Relaxed structures from a DFT study of an interstitial N2 molecule in amorphous In-Zn oxide (In:Zn = 1:3)

They can include metastable forms and reference structures, such as a clean host or a free molecule. Learned potentials proposed many of the starting structures, and made any amorphous part.

A periodic cell (In18N2O81Zn54), relaxed in r2SCAN:
155
Lattice="12.3963 0 0 0 12.3963 0 0 0 12.3963" pbc="T T T"
In 10.268 6.738 0.048
O 2.493 4.483 0.14
O 10.399 2.102 0.238
Zn 5.417 2.177 0.178
O 1.736 7.205 0.19
O 11.127 8.676 0.189
O 1.546 1.501 0.329
Zn 5.002 11.346 0.258
Zn 7.289 4.432 0.394
O 9.039 5.173 0.655
Zn 0.635 5.649 0.995
Zn 3.283 8.14 0.964
O 1.222 10.204 1.101
O 4.601 0.702 1.179
Zn 8.69 2.03 1.227
Zn 12.234 2.05 1.2
O 5.628 3.836 1.264
O 4.604 6.624 1.259
Zn 6.636 8.961 1.302
Zn 12.237 11.527 1.35
O 6.451 10.887 1.473
O 8.597 8.701 1.664
Zn 2.764 0.962 1.803
O 11.997 3.885 1.808
In 3.71 4.69 1.759
In 8.541 10.945 1.825
O 11.35 6.613 2
Zn 10.641 8.892 2.081
O 8.193 0.517 2.305
O 10.601 10.86 2.296
In 10.132 4.643 2.38
Zn 6.064 0.257 2.529
O 12.167 0.663 2.621
O 1.859 5.462 2.642
O 8.558 3.316 2.785
O 3.304 8.427 2.873
Zn 2.001 9.935 2.917
O 6.889 6.025 3.075
O 2.287 2.427 3.17
O 2.325 11.9 3.25
Zn 0.886 3.89 3.295
In 5.116 7.184 3.311
In 6.429 3.991 3.365
In 8.286 7.527 3.534
O 6.487 8.742 3.453
O 6.286 1.953 3.601
O 4.39 4.495 3.729
Zn 10.817 12.11 3.771
Zn 8.28 1.69 3.942
O 10.1 8.555 3.939
O 0.792 8.565 3.993
O 9.76 5.785 4.077
In 2.183 6.94 4.074
In 11.538 7.029 4.191
O 5.544 11.747 4.237
In 1.069 1.034 4.254
Zn 3.533 3.035 4.626
Zn 3.681 11.633 4.645
Zn 6.587 10.244 4.75
O 9.948 1.07 4.788
O 12.372 2.951 4.79
O 8.452 10.876 4.814
O 4.002 6.888 5.075
O 0.648 5.894 5.185
Zn 5.815 1.039 5.267
O 3.916 1.231 5.401
Zn 8.398 5.192 5.381
O 11.792 10.975 5.365
O 6.578 4.383 5.614
In 10.056 9.814 5.646
O 2.914 10.123 5.57
O 8.086 7.107 5.707
Zn 10.685 2.579 5.756
In 0.914 9.502 5.934
Zn 8.733 0.029 6.01
O 7.473 1.462 6.085
Zn 0.811 4.096 6.125
Zn 5.063 5.44 6.241
O 11.465 7.996 6.231
O 1.157 0.669 6.281
O 2.669 3.544 6.381
O 9.341 3.874 6.421
In 3.923 8.627 6.609
O 5.858 9.794 6.611
Zn 9.763 7.195 6.784
Zn 7.514 3.196 6.942
O 1.948 7.912 7.129
Zn 12.196 11.974 7.123
In 2.903 1.37 7.184
Zn 0.343 6.655 7.156
O 5.226 7.148 7.223
In 7.069 8.175 7.226
O 9.021 8.999 7.313
O 9.907 11.72 7.382
O 11.041 2.317 7.736
O 0.043 4.763 7.826
O 0.955 10.414 7.915
Zn 10.475 4.264 8.048
N 6.681 0.229 8.07
Zn 2.795 4.213 8.248
O 4.663 4.72 8.259
O 9.795 6.147 8.34
O 4.038 12.313 8.279
Zn 5.488 10.72 8.386
Zn 10.293 0.786 8.639
Zn 9.077 10.46 8.608
Zn 0.283 2.275 8.724
N 6.599 1.024 8.823
O 7.266 3.658 8.843
O 2.228 2.327 8.902
Zn 1.462 8.558 8.934
O 3.986 9.537 8.916
Zn 2.607 11.05 8.854
Zn 5.068 6.504 9.022
O 12.136 0.186 9.105
O 6.995 7.207 9.108
O 0.001 7.275 9.104
Zn 10.576 7.777 9.412
O 7.314 10.222 9.423
In 8.253 5.621 9.718
O 10.528 9.745 9.715
Zn 12.234 10.698 9.658
Zn 5.476 3.831 9.79
Zn 0.221 5.481 9.811
O 2.061 4.886 9.905
O 9.003 0.655 10.075
O 9.722 4.011 10.082
Zn 4.156 0.648 10.168
In 8.266 2.557 10.308
Zn 7.581 8.53 10.477
O 4.196 7.011 10.633
O 1.199 9.569 10.572
O 2.409 12.146 10.569
O 0.154 2.601 10.675
Zn 4.522 8.968 10.723
O 4.414 2.523 10.845
O 9.166 7.344 10.777
Zn 7.441 11.588 10.896
O 5.601 11.981 10.925
Zn 0.647 0.625 11.022
In 2.237 2.997 11.114
O 6.578 5.12 11.057
Zn 2.65 6.08 11.296
Zn 11.073 3.639 11.501
O 11.819 5.465 11.648
Zn 10.346 10.102 11.603
Zn 10.109 0.424 11.718
O 11.722 11.741 11.829
O 6.269 8.425 11.88
Zn 2.231 10.764 11.884
Zn 5.625 6.56 11.981
O 8.885 11.245 12.121
O 7.398 2.421 12.164
Zn 0.613 8.686 12.237
O 3.84 9.771 12.353

A periodic cell (In18N2O81Zn54), relaxed in HSE06:
155
Lattice="12.3963 0 0 0 12.3963 0 0 0 12.3963" pbc="T T T"
In 10.28 6.725 0.033
O 2.529 4.475 0.146
O 10.402 2.097 0.235
Zn 5.415 2.186 0.173
O 1.741 7.206 0.188
O 11.116 8.66 0.182
O 1.545 1.511 0.34
Zn 5.017 11.359 0.264
Zn 7.296 4.437 0.386
O 9.04 5.2 0.674
Zn 0.633 5.667 1.012
Zn 3.284 8.141 0.97
O 1.217 10.195 1.107
O 4.606 0.714 1.191
Zn 8.691 2.042 1.228
Zn 12.227 2.049 1.22
O 5.633 3.848 1.266
O 4.62 6.634 1.271
Zn 6.641 8.967 1.299
Zn 12.228 11.514 1.352
O 6.462 10.888 1.478
O 8.587 8.717 1.682
Zn 2.767 0.968 1.814
O 11.98 3.887 1.826
In 3.725 4.71 1.761
In 8.543 10.958 1.789
O 11.35 6.623 2.002
Zn 10.617 8.883 2.076
O 8.203 0.516 2.294
O 10.585 10.853 2.288
In 10.126 4.658 2.38
Zn 6.067 0.259 2.537
O 12.168 0.649 2.634
O 1.871 5.462 2.639
O 8.561 3.331 2.78
O 3.299 8.418 2.877
Zn 2.002 9.934 2.921
O 6.88 6.025 3.108
O 2.273 2.419 3.187
Zn 0.884 3.893 3.296
In 5.114 7.189 3.319
O 2.322 11.902 3.263
In 6.417 3.991 3.359
In 8.276 7.53 3.538
O 6.481 8.732 3.456
O 6.306 1.96 3.603
O 4.386 4.474 3.719
Zn 10.806 12.102 3.767
Zn 8.289 1.696 3.931
O 10.09 8.541 3.943
O 0.795 8.556 4.006
O 9.76 5.795 4.066
In 2.178 6.939 4.066
In 11.535 7.031 4.19
O 5.542 11.749 4.242
In 1.065 1.036 4.254
Zn 3.524 3.027 4.632
Zn 6.591 10.248 4.741
Zn 3.677 11.641 4.659
O 9.947 1.07 4.784
O 12.379 2.947 4.8
O 8.458 10.867 4.833
O 3.993 6.881 5.06
O 0.646 5.893 5.157
Zn 5.824 1.042 5.261
O 3.925 1.232 5.423
Zn 8.387 5.186 5.354
O 11.78 10.944 5.375
O 6.574 4.377 5.611
In 10.05 9.795 5.638
O 2.914 10.109 5.568
O 8.077 7.101 5.704
Zn 10.689 2.575 5.76
In 0.918 9.498 5.932
Zn 8.743 0.027 6.009
O 7.475 1.454 6.1
Zn 0.817 4.104 6.124
O 11.453 7.977 6.222
O 1.163 0.651 6.268
Zn 5.069 5.435 6.251
O 2.667 3.538 6.389
O 9.346 3.885 6.409
In 3.914 8.611 6.587
O 5.853 9.772 6.604
Zn 9.749 7.186 6.776
Zn 7.529 3.198 6.935
Zn 0.336 6.661 7.147
O 1.944 7.916 7.114
Zn 12.196 11.961 7.119
In 2.891 1.361 7.181
O 5.216 7.153 7.215
In 7.063 8.164 7.21
O 9.009 8.993 7.293
O 9.911 11.726 7.39
O 11.043 2.324 7.742
O 0.042 4.777 7.817
O 0.956 10.406 7.914
Zn 10.477 4.271 8.035
N 6.685 0.248 8.094
Zn 2.808 4.191 8.264
O 4.665 4.725 8.272
O 9.787 6.15 8.34
O 4.027 12.314 8.275
Zn 5.473 10.697 8.362
Zn 10.295 0.786 8.637
Zn 9.081 10.444 8.592
Zn 0.282 2.254 8.739
N 6.549 1.056 8.812
O 2.231 2.314 8.897
O 7.281 3.654 8.852
Zn 1.448 8.561 8.924
O 3.978 9.534 8.926
Zn 2.609 11.049 8.864
Zn 5.072 6.51 9.018
O 12.137 0.186 9.104
O 7.002 7.203 9.086
O 0.001 7.275 9.105
Zn 10.575 7.774 9.409
O 7.314 10.224 9.415
In 8.257 5.626 9.712
O 10.527 9.742 9.712
Zn 12.232 10.699 9.657
Zn 5.488 3.832 9.795
Zn 0.233 5.484 9.804
O 2.062 4.874 9.919
O 8.996 0.685 10.071
O 9.722 4.026 10.094
Zn 4.146 0.644 10.171
In 8.28 2.579 10.318
Zn 7.578 8.522 10.462
O 4.197 7.011 10.632
O 1.192 9.566 10.573
O 2.405 12.139 10.581
O 0.171 2.6 10.685
Zn 4.516 8.967 10.733
O 4.402 2.53 10.846
O 9.167 7.333 10.776
Zn 7.445 11.602 10.865
O 5.614 12.024 10.948
Zn 0.657 0.626 11.038
In 2.238 3.004 11.127
O 6.592 5.136 11.053
Zn 2.663 6.068 11.307
Zn 11.083 3.635 11.499
Zn 10.352 10.097 11.599
Zn 10.111 0.423 11.706
O 11.826 5.464 11.652
O 11.722 11.742 11.828
O 6.276 8.432 11.874
Zn 2.229 10.741 11.882
Zn 5.627 6.575 11.974
O 8.887 11.245 12.101
O 7.406 2.441 12.159
Zn 0.606 8.681 12.24
O 3.847 9.779 12.362

A periodic cell (In18O81Zn54), relaxed in r2SCAN:
153
Lattice="12.3963 0 0 0 12.3963 0 0 0 12.3963" pbc="T T T"
Zn 5.509 2.089 0.133
In 10.28 6.791 0.064
O 10.46 2.111 0.201
O 2.52 4.53 0.157
O 1.781 7.253 0.217
O 11.166 8.715 0.219
Zn 5.09 11.412 0.306
O 1.577 1.514 0.356
Zn 7.296 4.458 0.41
O 9.047 5.234 0.671
Zn 0.678 5.672 1.008
Zn 3.351 8.186 0.965
Zn 8.743 2.086 1.147
O 1.264 10.263 1.111
Zn 12.258 2.07 1.218
O 4.659 0.74 1.304
O 5.687 3.764 1.318
O 4.66 6.64 1.269
Zn 6.673 8.959 1.33
Zn 12.25 11.56 1.376
O 6.474 10.875 1.552
O 8.634 8.684 1.666
In 8.563 10.978 1.743
Zn 2.799 0.989 1.836
O 12.022 3.909 1.82
In 3.778 4.682 1.754
O 11.371 6.643 2.029
Zn 10.646 8.925 2.113
O 8.188 0.56 2.194
O 10.594 10.898 2.307
In 10.162 4.697 2.387
Zn 6.111 0.311 2.632
O 12.148 0.691 2.666
O 8.611 3.331 2.732
O 1.911 5.465 2.652
O 3.347 8.448 2.876
Zn 2.041 9.958 2.925
O 6.927 5.996 3.133
O 2.296 2.442 3.203
Zn 0.909 3.91 3.308
In 5.154 7.16 3.337
O 2.339 11.924 3.276
In 6.479 3.951 3.419
O 6.527 8.719 3.47
In 8.324 7.51 3.563
O 4.442 4.477 3.73
Zn 8.445 1.668 3.815
Zn 10.817 12.112 3.827
O 6.515 1.924 3.884
O 0.83 8.592 4.005
O 10.112 8.588 3.981
O 9.795 5.782 4.134
In 2.212 6.959 4.068
In 11.562 7.066 4.218
In 1.081 1.049 4.281
O 5.581 11.77 4.293
Zn 3.557 3.055 4.646
Zn 6.636 10.248 4.714
Zn 3.71 11.679 4.655
O 12.371 2.97 4.809
O 9.896 1.063 4.878
O 8.476 10.939 4.859
O 4.023 6.889 5.088
O 0.676 5.926 5.195
O 3.971 1.265 5.408
O 11.842 11.015 5.361
Zn 5.89 0.957 5.486
Zn 8.406 5.18 5.458
O 2.955 10.158 5.583
O 6.585 4.356 5.68
O 8.115 7.103 5.74
In 10.081 9.879 5.69
Zn 10.699 2.599 5.781
In 0.957 9.534 5.945
Zn 8.62 0.067 6.113
Zn 0.822 4.123 6.136
O 1.216 0.706 6.313
Zn 5.084 5.446 6.289
O 11.501 8.044 6.256
O 2.687 3.586 6.391
O 9.277 3.791 6.462
In 3.962 8.667 6.622
O 5.913 9.831 6.587
O 7.234 1.161 6.81
Zn 9.8 7.229 6.795
Zn 7.442 3.078 6.977
Zn 12.253 12.002 7.138
In 2.975 1.423 7.193
Zn 0.378 6.689 7.168
O 5.257 7.185 7.23
O 1.985 7.951 7.156
In 7.097 8.204 7.231
O 9.045 9.02 7.345
O 9.976 11.708 7.354
O 11.088 2.342 7.746
O 0.042 4.804 7.83
O 1.031 10.468 7.931
Zn 10.468 4.271 8.055
Zn 2.795 4.26 8.261
O 4.654 4.788 8.287
O 9.794 6.157 8.341
Zn 5.578 10.873 8.272
O 4.205 12.392 8.286
Zn 10.318 0.796 8.591
Zn 9.103 10.507 8.616
Zn 0.326 2.28 8.738
O 2.271 2.356 8.906
O 7.201 3.648 8.869
O 4.086 9.631 8.903
Zn 2.707 11.1 8.857
Zn 5.085 6.564 9.039
Zn 1.48 8.601 8.95
O 12.16 0.219 9.127
O 0.018 7.317 9.113
O 7.016 7.266 9.131
Zn 10.591 7.813 9.408
O 7.296 10.348 9.387
In 8.264 5.661 9.749
O 10.566 9.787 9.709
Zn 12.282 10.733 9.669
Zn 5.463 3.88 9.819
Zn 0.228 5.519 9.819
O 2.068 4.93 9.922
O 9.01 0.662 10.019
O 9.716 4.024 10.072
Zn 4.248 0.723 10.152
In 8.257 2.552 10.239
Zn 7.601 8.614 10.467
O 4.208 7.083 10.646
O 1.244 9.606 10.592
O 2.488 12.192 10.555
O 0.199 2.631 10.686
Zn 4.559 9.034 10.706
O 9.188 7.407 10.777
Zn 7.49 11.752 10.785
O 4.413 2.595 10.879
Zn 0.702 0.65 11.039
In 2.266 3.039 11.134
O 6.592 5.18 11.079
O 5.755 12.39 11.142
Zn 2.672 6.126 11.306
Zn 11.093 3.669 11.479
Zn 10.391 10.12 11.6
Zn 10.15 0.442 11.67
O 11.828 5.501 11.661
O 11.764 11.769 11.841
O 6.306 8.494 11.88
Zn 2.279 10.818 11.89
Zn 5.662 6.631 11.977
O 7.454 2.491 12.122
O 8.909 11.264 12.057
Zn 0.655 8.734 12.268
O 3.909 9.852 12.349
